Relaxed point defects in GeSi5C6 (P31m)

Each is one defect in a periodic cell, named by the atoms that it adds and removes. Nearby atoms may have rearranged, and its site needn't be the most stable one. Unless it was free, the lattice is the bulk crystal's, which may come from another functional.

B in place of one C atom (BC47Ge8Si40, charge +1, atomic moments summing to 1.2 μB), relaxed in r2SCAN+rVV10:
96
Lattice="0 0 10.1746 5.3613 9.286 0 -5.3613 9.286 0" pbc="T T T"
Ge -2.681 4.646 0.001
Ge 2.68 4.645 0.006
Ge 0 9.288 0.001
C -0.004 3.111 1.885
C -0.001 6.188 1.89
C -2.658 7.719 1.886
C 2.662 7.728 1.895
C -2.667 10.838 1.886
C 2.65 10.844 1.885
C -0.004 12.379 1.89
C -0.001 15.456 1.895
C 2.678 4.64 1.992
C -0.002 9.285 1.988
B 5.353 9.274 1.968
C 2.679 13.927 1.988
Si 1.776 3.078 2.543
Si -0.882 4.655 2.545
Si -0.884 7.72 2.549
Si 1.803 9.285 2.546
Si -0.89 10.849 2.545
Si 1.765 12.38 2.549
Si 1.777 15.49 2.546
Si 1.773 6.199 2.552
Si 4.431 7.673 2.597
Si -3.484 9.275 2.561
Si 4.412 10.908 2.558
Si -0.88 13.921 2.552
C 1.75 3.033 4.43
C -0.826 4.644 4.43
C 1.748 6.248 4.437
C -0.928 7.674 4.434
C -3.491 9.282 4.445
C 1.856 9.281 4.433
C -0.928 10.893 4.431
C 4.422 10.905 4.443
C 1.747 12.32 4.434
C -0.825 13.924 4.437
C 1.747 15.534 4.434
C 4.417 7.651 4.47
Si 0.002 3.102 5.082
Ge 2.679 4.642 5.097
Si -0.002 6.187 5.086
Si -2.679 7.728 5.086
Si 2.669 7.735 5.099
Ge -0.003 9.285 5.093
Ge 5.357 9.281 5.084
Si -2.678 10.84 5.082
Si 2.669 10.83 5.085
Si -0.004 12.379 5.086
Ge 2.68 13.927 5.093
Si 0.001 15.465 5.099
C 0.003 3.102 6.973
C 0 6.192 6.982
C -2.679 7.735 6.979
C 2.674 7.741 6.99
C -2.678 10.841 6.974
C 2.674 10.835 6.978
C -0.001 12.383 6.982
C 0.003 15.474 6.99
C 0.001 0.005 7.068
C -2.68 4.644 7.077
C 2.681 4.646 7.081
C -0.002 9.288 7.077
Si -0.905 1.575 7.615
Si 1.778 3.083 7.63
Si -0.877 4.647 7.628
Si -3.582 6.206 7.634
Si 1.777 6.207 7.636
Si -0.9 7.725 7.63
Si 4.459 7.727 7.626
Si -3.548 9.291 7.616
Si 1.802 9.288 7.634
Si -0.901 10.851 7.629
Si 1.776 12.371 7.63
Si -0.877 13.93 7.636
C -0.939 1.627 9.491
C 1.751 3.037 9.521
C -0.825 4.649 9.516
C -3.61 6.253 9.523
C 1.752 6.253 9.524
C -0.926 7.679 9.519
C 4.429 7.674 9.512
C -3.486 9.288 9.493
C 1.857 9.287 9.523
C -0.925 10.897 9.517
C 1.749 12.325 9.518
C -0.825 13.931 9.523
Ge 0.013 0.029 10.149
Si -0.004 3.101 10.158
Si 0 6.192 10.168
Si -2.68 7.741 10.16
Si 2.683 7.743 10.172
Si -2.677 10.835 10.159
Si 2.679 10.837 10.16
Si -0.002 12.383 10.168
Si 0 15.482 10.172

B in place of one C atom (BC95Ge16Si80, charge -1), relaxed in r2SCAN+rVV10:
192
Lattice="-8.0419 4.643 10.1746 8.0419 -4.643 10.1746 -2.6806 13.929 0" pbc="T T T"
Ge 0 0 0.017
C -0.004 3.13 1.895
C 0 6.203 1.894
C -2.68 7.728 1.894
C -2.686 10.8 1.895
B 0.001 0.001 1.996
Si -0.874 4.653 2.542
Si -0.902 7.728 2.543
Si -3.554 9.276 2.542
Si -0.908 10.86 2.54
Si -0.915 1.586 2.555
Si -3.596 12.343 2.555
C -3.616 3.034 4.434
C 1.75 3.03 4.436
C -0.823 4.649 4.435
C -3.611 6.253 4.433
C 1.75 6.252 4.433
C -0.929 7.679 4.434
C -3.502 9.28 4.435
C -0.931 10.899 4.436
C 1.883 0 4.459
C -0.941 1.63 4.459
C -3.622 12.298 4.459
Si 2.684 -1.547 5.087
Ge 0 -0.001 5.067
Si 2.684 1.547 5.087
Si -2.681 1.551 5.087
Si -0.003 3.098 5.087
Ge -2.683 4.641 5.091
Ge 2.679 4.639 5.09
Si -0.002 6.193 5.081
Si -2.68 7.737 5.082
Ge -5.361 9.285 5.09
Ge -0.001 9.291 5.092
Si -2.683 10.831 5.088
Si -5.361 12.377 5.088
C 5.359 -3.095 6.977
C 2.683 1.551 6.987
C -5.359 3.094 6.977
C 0.003 3.099 6.987
C -5.359 6.193 6.976
C -0.001 6.191 6.981
C -2.679 7.738 6.982
C 2.678 7.739 6.975
C -2.678 10.83 6.989
C -5.365 12.381 6.989
C 0.001 12.379 6.988
C -5.363 15.475 6.987
C 0 -0.001 7.075
C -2.68 4.641 7.081
C 2.682 4.644 7.08
C -5.36 9.287 7.081
C 0.001 9.287 7.082
Si 4.458 -1.565 7.635
Si 1.802 0 7.629
Si -0.9 1.56 7.629
Si 4.458 1.563 7.634
Si -3.583 3.078 7.634
Si 1.779 3.081 7.634
Si -6.233 4.643 7.63
Si -0.875 4.642 7.634
Si -3.582 6.205 7.632
Si 1.778 6.207 7.631
Si -6.264 7.722 7.632
Si -0.901 7.723 7.632
Si -3.555 9.285 7.635
Si 1.808 9.286 7.632
Si -6.265 10.849 7.635
Si -0.901 10.849 7.636
Si -3.582 12.368 7.63
Si -6.237 13.929 7.637
C 7.107 -3.024 9.498
C 4.43 -1.61 9.522
C 1.858 0 9.522
C -0.929 1.609 9.522
C 4.431 1.609 9.522
C -3.609 3.03 9.522
C 1.752 3.033 9.523
C -6.172 4.642 9.498
C -0.822 4.642 9.522
C 4.54 4.64 9.519
C -3.607 6.253 9.52
C 1.749 6.251 9.519
C -6.292 7.673 9.521
C -0.927 7.676 9.521
C 4.426 7.666 9.497
C -3.503 9.284 9.524
C 1.862 9.286 9.521
C -6.292 10.894 9.524
C -0.929 10.894 9.525
C -8.972 12.321 9.521
C -3.611 12.318 9.523
C -6.185 13.928 9.526
C -8.973 15.541 9.521
Si 5.369 -3.094 10.173
Si 2.681 -1.547 10.17
Ge 0 -0.001 10.179
Ge 5.362 -0.002 10.181
Si -2.68 1.548 10.17
Si 2.68 1.547 10.168
Si -5.363 3.103 10.173
Si 0 3.094 10.168
Si 5.361 3.094 10.169
Ge -2.682 4.641 10.181
Ge 2.682 4.645 10.181
Si -5.363 6.183 10.172
Si 0 6.189 10.169
Si 5.356 6.196 10.172
Si -8.047 7.733 10.172
Si -2.678 7.736 10.17
Si 2.688 7.736 10.172
Ge -5.364 9.28 10.183
Ge 0.007 9.285 10.183
Si -8.044 10.835 10.17
Si -2.681 10.832 10.169
Si -5.362 12.38 10.169
Ge -8.047 13.934 10.183
C 5.336 -3.074 12.07
C 2.671 -1.541 12.069
C -2.669 1.543 12.069
C 2.679 1.546 12.069
C -5.329 3.084 12.07
C 0 3.093 12.069
C -5.329 6.204 12.069
C -0.008 6.185 12.069
C -2.67 7.744 12.068
C 2.655 7.717 12.07
C -2.681 10.834 12.068
C -5.36 12.381 12.068
C 0 -0.001 12.169
C 5.358 0.002 12.17
C -2.677 4.641 12.17
C 2.678 4.638 12.169
C -5.361 9.286 12.17
C 0.004 9.288 12.171
C -8.042 13.933 12.171
Si 4.45 -1.561 12.717
Si 1.802 0 12.718
Si -0.9 1.56 12.718
Si 4.459 1.561 12.718
Si -3.577 3.073 12.717
Si 1.778 3.079 12.717
Si -6.21 4.643 12.729
Si -0.877 4.641 12.718
Si -3.575 6.213 12.717
Si 1.769 6.202 12.717
Si -6.269 7.714 12.714
Si -0.898 7.726 12.718
Si -3.556 9.285 12.718
Si 1.818 9.287 12.714
Si -6.265 10.849 12.718
Si -0.901 10.849 12.717
Si -3.583 12.364 12.718
Si -6.237 13.93 12.717
C 1.857 -0.001 14.606
C -0.928 1.607 14.607
C -3.606 3.028 14.609
C 1.75 3.03 14.606
C -0.821 4.642 14.608
C 1.747 6.249 14.61
C -3.604 6.254 14.61
C -0.927 7.678 14.609
C -3.502 9.284 14.608
C 1.864 9.285 14.61
C -0.93 10.895 14.606
C -3.611 12.317 14.606
C -6.182 13.928 14.606
Si 2.68 1.547 15.255
Si 0 3.094 15.255
Ge -2.681 4.641 15.266
Si -0.001 6.19 15.256
Si -2.677 7.738 15.256
Ge 0.007 9.287 15.266
Si -2.68 10.831 15.254
Si -5.362 12.38 15.254
Si -0.001 12.38 15.256
Ge -2.681 13.927 15.27
Si -5.36 15.475 15.256
C -2.679 10.831 17.15
C 0.002 3.099 17.15
C 0 6.192 17.156
C -2.679 7.737 17.156
C 0.001 0 17.25
C -2.681 4.642 17.255
C 0.001 9.286 17.257
Si -0.904 1.566 17.804
Si -0.876 4.643 17.806
Si -0.903 7.724 17.806
Si -3.555 9.286 17.805
Si -0.903 10.851 17.807
Si -3.585 12.362 17.803
C -0.821 4.645 19.694

B in place of one C atom (BC95Ge16Si80, atomic moments summing to 0.6 μB), relaxed in r2SCAN+rVV10:
192
Lattice="-8.0419 4.643 10.1746 8.0419 -4.643 10.1746 -2.6806 13.929 0" pbc="T T T"
C 0.005 3.136 1.892
C 0.003 6.206 1.893
C -2.68 7.726 1.893
C -2.686 10.793 1.893
B -2.695 13.913 1.974
Si -0.872 4.665 2.545
Si -0.903 7.73 2.543
Si -3.558 9.268 2.544
Si -0.913 10.854 2.544
Si -0.894 1.622 2.57
Si -3.6 12.32 2.564
C -3.611 3.033 4.432
C 1.752 3.036 4.436
C -0.822 4.649 4.435
C -3.611 6.25 4.432
C 1.75 6.254 4.432
C -0.93 7.678 4.433
C -3.504 9.278 4.435
C -0.935 10.898 4.436
C 1.879 0.006 4.456
C -0.933 1.632 4.456
C -3.622 12.295 4.461
Si 2.684 1.555 5.093
Si 0.002 3.104 5.094
Ge -2.682 4.642 5.093
Ge 2.682 4.646 5.093
Si 0 6.195 5.083
Si -2.681 7.735 5.082
Ge -5.363 9.282 5.092
Ge -0.001 9.288 5.093
Si -2.685 10.824 5.092
Si -5.366 12.373 5.091
Si 0 12.377 5.089
Ge -2.687 13.922 5.078
Si -5.364 15.476 5.088
C 5.359 -3.095 6.974
C 2.682 1.553 6.988
C -5.36 3.094 6.974
C 0.003 3.1 6.989
C -5.359 6.195 6.974
C -0.001 6.192 6.981
C -2.679 7.738 6.982
C 2.678 7.738 6.973
C -2.678 10.829 6.989
C -5.365 12.381 6.989
C 0 12.379 6.985
C -5.363 15.475 6.985
C -2.68 4.642 7.081
C 2.682 4.645 7.08
C -5.36 9.288 7.081
C 0.001 9.287 7.081
C -2.681 13.928 7.074
Si 4.459 -1.564 7.631
Si 1.804 0.001 7.629
Si -0.901 1.563 7.629
Si 4.46 1.564 7.634
Si -3.584 3.08 7.631
Si 1.78 3.083 7.637
Si -6.232 4.645 7.621
Si -0.875 4.645 7.634
Si -3.583 6.207 7.63
Si 1.778 6.207 7.63
Si -6.263 7.724 7.629
Si -0.901 7.723 7.631
Si -3.556 9.284 7.635
Si 1.807 9.285 7.629
Si -6.265 10.849 7.635
Si -0.902 10.848 7.636
Si -3.583 12.365 7.631
Si -6.238 13.928 7.636
C 7.11 -3.022 9.493
C 4.433 -1.611 9.52
C 1.858 -0.002 9.52
C -0.931 1.609 9.52
C 4.431 1.607 9.522
C -3.613 3.033 9.52
C 1.75 3.032 9.524
C -6.174 4.645 9.495
C -0.825 4.642 9.522
C 4.538 4.637 9.518
C 1.747 6.249 9.518
C -3.609 6.254 9.519
C -6.291 7.676 9.52
C -0.929 7.676 9.521
C 4.424 7.662 9.492
C -3.503 9.285 9.524
C 1.862 9.283 9.519
C -6.291 10.895 9.524
C -0.928 10.893 9.524
C -8.972 12.32 9.52
C -3.611 12.317 9.522
C -6.186 13.928 9.524
C -8.976 15.54 9.519
Si 5.37 -3.099 10.164
Ge 5.363 -0.002 10.178
Si 2.68 1.545 10.168
Si -5.371 3.1 10.165
Si -0.002 3.094 10.168
Si 5.36 3.092 10.168
Ge -2.684 4.642 10.178
Ge 2.681 4.642 10.18
Si -5.365 6.187 10.167
Si -0.002 6.189 10.168
Si 5.353 6.19 10.167
Si -8.045 7.736 10.167
Si -2.679 7.739 10.169
Si 2.685 7.732 10.167
Ge -5.362 9.284 10.181
Ge 0.005 9.284 10.18
Ge 5.352 9.278 10.168
Si -8.042 10.836 10.168
Si -2.68 10.832 10.168
Si -5.362 12.381 10.168
Si 0.001 12.378 10.167
Ge -8.048 13.932 10.18
Ge -2.682 13.927 10.176
Si -5.365 15.476 10.167
C 5.359 -3.09 12.065
C 2.681 -1.547 12.066
C -2.68 1.548 12.066
C 2.681 1.545 12.067
C -5.356 3.095 12.065
C -0.002 3.094 12.067
C -5.335 6.212 12.067
C -0.008 6.186 12.067
C -2.67 7.747 12.068
C 2.656 7.714 12.067
C -2.676 10.836 12.067
C -5.36 12.386 12.067
C 0 -0.001 12.164
C 5.364 0.001 12.167
C -2.682 4.645 12.167
C 2.678 4.635 12.168
C -5.356 9.295 12.168
C 0.009 9.287 12.168
C -8.043 13.936 12.168
Si 4.461 -1.557 12.72
Si 1.806 0.002 12.717
Si -0.901 1.565 12.717
Si 4.459 1.561 12.717
Si -3.579 3.083 12.72
Si 1.777 3.077 12.716
Si -0.877 4.642 12.718
Si -6.189 4.671 12.747
Si -3.568 6.219 12.72
Si 1.768 6.196 12.718
Si -6.259 7.734 12.719
Si -0.895 7.725 12.719
Si -3.551 9.29 12.718
Si 1.82 9.28 12.718
Si -0.898 10.848 12.717
Si -6.262 10.855 12.718
Si -3.583 12.366 12.717
Si -6.239 13.931 12.717
C 1.858 -0.001 14.604
C -0.93 1.609 14.604
C -3.61 3.032 14.607
C 1.749 3.03 14.604
C -0.824 4.642 14.606
C 1.746 6.247 14.609
C -3.606 6.256 14.609
C -0.927 7.676 14.608
C -3.501 9.286 14.607
C 1.865 9.283 14.61
C -0.928 10.894 14.604
C -3.611 12.317 14.604
C -6.185 13.929 14.604
Si 2.679 1.547 15.253
Si -0.001 3.094 15.253
Ge -2.682 4.642 15.268
Si -0.002 6.189 15.257
Si -2.678 7.74 15.257
Ge 0.004 9.286 15.267
Si -2.679 10.832 15.253
Si -5.363 12.381 15.253
Si -0.002 12.378 15.253
Ge -2.683 13.926 15.264
Si -5.363 15.473 15.254
C 0.002 3.1 17.148
C -2.678 10.831 17.148
C 0 0 17.246
C 0 6.192 17.156
C -2.679 7.738 17.155
C -2.681 4.643 17.255
C 0.001 9.287 17.255
Si -0.903 1.569 17.795
Si -0.875 4.644 17.804
Si -0.902 7.724 17.806
Si -3.555 9.286 17.805
Si -0.904 10.85 17.804
Si -3.586 12.36 17.797
C -0.821 4.646 19.693
